Relaxed surfaces of Hg2ZnS3 (Cmc21)

Miller indices refer to the conventional cell with roughly a = 12.3 Å, b = 7.1 Å, c = 6.7 Å. A slab's termination, or an adsorbate's site, needn't be the most stable one. Unless it was free, the lattice is the bulk crystal's, which may come from another functional.

A (110) slab (8 Hg, 12 S and 4 Zn atoms), relaxed in r2SCAN+rVV10:
24
Lattice="6.5933 0 0 0 6.9871 0 0 0 24.5372" pbc="T T F"
S 2.216 4.874 6.986
S 5.905 2.248 7.089
Hg 3.657 3.005 7.432
Zn 0.21 4.211 7.728
S 5.749 5.654 9.143
Hg 3.143 5.919 9.132
Hg 6.568 1.101 9.289
S 2.525 1.357 9.281
S 2.487 4.519 11.208
Zn 3.216 2.298 11.279
Hg 6.514 4.535 11.348
S 5.557 2.168 11.396
S 2.261 1.286 13.141
Hg 3.217 5.906 13.189
Zn 6.512 1.157 13.258
S 5.783 5.922 13.329
Hg 3.271 2.354 15.248
S 5.822 2.098 15.256
Hg 6.44 4.523 15.405
S 2.452 4.788 15.394
Zn 3.507 6.231 16.809
Hg 0.361 0.449 17.105
S 2.608 1.207 17.448
S 5.513 5.567 17.551

A (100) slab (12 Hg, 18 S and 6 Zn atoms), relaxed in r2SCAN+rVV10 with the first 12 atoms held:
36
Lattice="6.5933 0 0 0 7.0001 0 0 0 30.1556" pbc="T T F"
Hg 0.001 2.302 13.117
Hg 3.298 4.698 13.117
S 2.557 2.259 13.193
S 5.854 4.741 13.193
S 5.619 0.994 15.078
Zn 3.288 1.122 15.078
Zn 6.585 5.878 15.078
S 2.323 6.007 15.078
Hg 0.001 2.302 17.038
S 2.557 2.259 16.963
Hg 3.298 4.698 17.038
S 5.854 4.741 16.963
S 5.926 1.4 7.001
S 2.63 5.6 7.001
Hg 3.617 0.777 7.532
Hg 0.32 6.223 7.532
Zn 0.015 2.405 8.97
S 2.365 2.464 9.012
S 5.662 4.536 9.012
Zn 3.312 4.595 8.97
S 5.875 1.27 10.892
S 2.578 5.73 10.892
Hg 3.308 1.181 11.023
Hg 0.011 5.819 11.023
Hg 3.308 1.181 19.133
Hg 0.011 5.819 19.133
S 5.875 1.27 19.264
S 2.578 5.73 19.264
S 2.365 2.464 21.144
S 5.662 4.536 21.144
Zn 0.015 2.405 21.185
Zn 3.312 4.595 21.185
Hg 3.617 0.777 22.623
Hg 0.32 6.223 22.623
S 5.926 1.4 23.154
S 2.63 5.6 23.154
